Relaxed structures: Fdd2 Sr3P4(010) on F-43m AlP(110)

2 cells of Sr3P4(010) on 4 of AlP(110), with [10-1] along [1-10]; the film is strained by +3.4% and −1.9% in the plane and −0.4% along its normal. The learned potential PET-MAD placed the film on the substrate, for up to three pairs of terminations. DFT then relaxed up to 6 Å on each side of the interface, with the rest of the substrate held and the rest of the film rigid, and the same atoms of each slab alone.

The interface (40 Al, 88 P and 36 Sr atoms), relaxed in r2SCAN+rVV10:
164
Lattice="-7.7267 0 0 -3.8633 -10.9272 0 0 0 57.6" pbc="T T F"
P -7.732 -9.705 6.806
P -3.868 -9.705 6.806
P -7.732 -4.241 6.806
P -3.868 -4.241 6.806
Al -9.663 -8.601 7.414
Al -5.799 -8.601 7.414
Al -5.799 -3.137 7.414
Al -1.936 -3.137 7.414
Al -7.728 -10.924 8.828
Al -3.864 -10.924 8.828
Al -7.728 -5.461 8.828
Al -3.864 -5.461 8.828
P -9.66 -6.829 8.923
P -5.797 -6.829 8.923
P -5.797 -1.365 8.923
P -1.934 -1.365 8.923
P -7.727 -9.585 10.821
P -3.863 -9.585 10.821
P -7.727 -4.122 10.821
P -3.863 -4.122 10.821
Al -9.657 -8.21 10.86
Al -5.794 -8.21 10.86
Al -5.794 -2.747 10.86
Al -1.93 -2.747 10.86
P -9.658 -6.83 12.768
P -5.795 -6.83 12.768
Al -7.727 -5.464 12.768
Al -3.863 -5.464 12.768
P -5.795 -1.366 12.768
P -1.932 -1.366 12.768
Al -3.863 0 12.768
Al 0 0 12.768
P -7.727 -9.561 14.7
P -3.863 -9.561 14.7
Al -9.658 -8.195 14.7
Al -5.795 -8.195 14.7
P -7.727 -4.098 14.7
P -3.863 -4.098 14.7
Al -5.795 -2.732 14.7
Al -1.932 -2.732 14.7
P -9.658 -6.83 16.631
P -5.795 -6.83 16.631
Al -7.727 -5.464 16.631
Al -3.863 -5.464 16.631
P -5.795 -1.366 16.631
P -1.932 -1.366 16.631
Al -3.863 0 16.631
Al 0 0 16.631
P -7.727 -9.561 18.563
P -3.863 -9.561 18.563
Al -9.658 -8.195 18.563
Al -5.795 -8.195 18.563
P -7.727 -4.098 18.563
P -3.863 -4.098 18.563
Al -5.795 -2.732 18.563
Al -1.932 -2.732 18.563
Al -7.763 -10.924 20.506
Al -3.866 -10.923 20.494
P -9.638 -6.829 20.526
P -5.768 -6.843 20.474
Al -7.692 -5.477 20.48
Al -3.852 -5.464 20.506
P -5.815 -1.39 20.535
P -1.951 -1.348 20.458
Al -1.91 -2.773 22.331
P -7.752 -9.565 22.447
P -3.848 -9.505 22.443
Al -5.852 -8.196 22.404
P -7.689 -4.083 22.41
Al -9.651 -8.139 22.521
P -3.858 -4.11 22.459
Al -5.727 -2.688 22.545
Al -7.487 -0.338 23.945
Al -7.918 -5.71 24.053
P -1.727 -1.458 24.2
P -5.995 -6.916 24.33
Al -4.113 -5.492 24.369
Al -3.613 -0.022 24.35
P -9.847 -6.886 24.561
P -5.569 -1.421 24.573
P -6.737 -10.13 26.491
Sr -4.409 -7.985 26.548
P -4.453 -4.734 26.63
Sr -2.654 -2.374 26.747
Sr -8.321 -7.775 27.356
Sr -6.244 -2.412 27.605
P -8.259 -4.678 27.69
P -10.264 -10.15 27.832
P -6.14 -5.57 27.791
P -4.317 -0.044 27.914
P -3.018 -8.408 29.178
P -8.745 -3.007 29.154
Sr -5.264 -10.562 29.29
Sr -3.248 -5.196 29.328
Sr -7.129 -5.144 30.699
Sr -9.096 -10.557 30.755
P -6.86 -8.427 30.847
P -4.911 -2.974 30.818
P -6.316 -10.165 32.16
Sr -4.247 -7.861 32.181
P -2.223 -5.537 32.205
P -4.384 -4.702 32.16
Sr -2.315 -2.397 32.181
P -0.291 -0.073 32.205
P -10.346 -10.073 33.511
P -8.415 -4.609 33.511
Sr -8.154 -7.78 33.565
Sr -6.223 -2.316 33.565
Sr -5.258 -10.51 35.101
Sr -3.327 -5.046 35.101
P -5.523 -7.338 35.159
P -3.592 -1.874 35.159
Sr -9.082 -10.591 36.488
P -7.054 -8.264 36.469
P -9.216 -7.433 36.505
Sr -7.151 -5.127 36.488
P -5.122 -2.8 36.469
P -7.284 -1.97 36.505
P -2.035 -5.701 37.821
P -0.104 -0.237 37.821
Sr -4.23 -7.866 37.909
Sr -2.298 -2.403 37.909
Sr -8.094 -7.867 39.406
Sr -6.162 -2.403 39.406
P -5.892 -5.7 39.491
P -3.96 -0.236 39.491
Sr -5.213 -10.593 40.829
P -5.35 -7.434 40.808
Sr -3.281 -5.129 40.829
P -3.418 -1.97 40.808
P -3.189 -8.269 40.853
P -1.257 -2.805 40.853
Sr -9.12 -10.512 42.213
P -9.38 -7.341 42.158
Sr -7.188 -5.048 42.213
P -7.449 -1.877 42.158
Sr -4.293 -7.778 43.749
Sr -2.361 -2.314 43.749
P -6.489 -10.07 43.806
P -4.558 -4.606 43.806
Sr -8.116 -7.859 45.135
P -6.088 -5.532 45.117
Sr -6.185 -2.395 45.135
P -4.156 -0.068 45.117
P -10.182 -10.165 45.152
P -8.25 -4.702 45.152
P -2.988 -8.428 46.464
P -1.056 -2.964 46.464
Sr -5.217 -10.572 46.579
Sr -3.285 -5.108 46.579
Sr -9.045 -10.633 48.049
Sr -7.114 -5.17 48.049
P -6.864 -8.418 48.159
P -4.933 -2.954 48.159
Sr -4.147 -7.915 49.307
Sr -2.215 -2.451 49.307
P -2.29 -5.487 49.523
P -0.358 -0.024 49.523
P -6.344 -10.095 49.619
P -4.412 -4.631 49.619
Sr -8.331 -7.826 50.743
Sr -6.399 -2.363 50.743
P -10.329 -10.144 50.793
P -8.398 -4.681 50.793

The strained slab of Fdd2 Sr3P4(010) alone (48 P and 36 Sr atoms), relaxed in r2SCAN+rVV10:
84
Lattice="-7.7267 0 0 -3.8633 -10.9272 0 0 0 38.4" pbc="T T F"
P -6.444 -10.163 7.078
Sr -4.441 -7.84 7.083
P -4.513 -4.699 7.078
Sr -2.51 -2.377 7.084
P -10.193 -10.143 8.222
P -8.261 -4.679 8.222
P -6.132 -5.522 8.338
P -4.201 -0.059 8.338
Sr -7.996 -7.944 8.537
Sr -6.065 -2.48 8.537
P -3 -8.443 9.674
P -1.068 -2.98 9.674
Sr -5.181 -10.639 9.815
Sr -3.249 -5.176 9.814
Sr -9.078 -10.569 11.263
Sr -7.146 -5.106 11.263
P -6.832 -8.437 11.395
P -4.901 -2.974 11.395
P -6.299 -10.179 12.702
Sr -4.23 -7.874 12.723
P -2.206 -5.55 12.747
P -4.367 -4.715 12.702
Sr -2.298 -2.411 12.723
P -0.274 -0.087 12.747
P -10.329 -10.086 14.052
Sr -8.137 -7.793 14.107
P -8.398 -4.623 14.052
Sr -6.206 -2.33 14.107
Sr -5.242 -10.523 15.643
Sr -3.31 -5.059 15.643
P -5.506 -7.351 15.7
P -3.575 -1.888 15.7
Sr -9.065 -10.604 17.03
P -7.037 -8.277 17.011
P -9.199 -7.447 17.046
Sr -7.134 -5.14 17.03
P -5.105 -2.813 17.011
P -7.267 -1.983 17.046
P -9.745 -5.714 18.363
P -7.813 -0.25 18.363
Sr -4.213 -7.88 18.451
Sr -2.281 -2.416 18.451
Sr -8.077 -7.88 19.948
Sr -6.145 -2.417 19.948
P -5.875 -5.713 20.033
P -3.944 -0.25 20.033
P -5.333 -7.447 21.35
P -3.401 -1.983 21.35
Sr -5.196 -10.606 21.37
P -3.172 -8.282 21.395
Sr -3.264 -5.142 21.37
P -1.24 -2.818 21.395
P -9.363 -7.354 22.7
P -7.432 -1.891 22.7
Sr -9.103 -10.525 22.755
Sr -7.171 -5.062 22.755
P -6.472 -10.083 24.348
Sr -4.276 -7.791 24.29
P -4.541 -4.619 24.348
Sr -2.344 -2.328 24.29
P -10.165 -10.178 25.694
Sr -8.099 -7.872 25.677
P -6.071 -5.545 25.659
P -8.233 -4.715 25.694
Sr -6.168 -2.409 25.677
P -4.139 -0.082 25.659
P -10.697 -8.441 27.006
P -8.766 -2.978 27.006
Sr -5.2 -10.585 27.121
Sr -3.268 -5.122 27.121
Sr -9.028 -10.647 28.591
Sr -7.097 -5.183 28.591
P -6.847 -8.431 28.701
P -4.916 -2.967 28.701
Sr -4.13 -7.928 29.849
Sr -2.198 -2.465 29.849
P -2.273 -5.501 30.065
P -0.341 -0.037 30.065
P -6.327 -10.108 30.161
P -4.396 -4.644 30.161
P -10.312 -10.158 31.335
Sr -8.314 -7.84 31.285
P -8.381 -4.694 31.335
Sr -6.382 -2.376 31.285
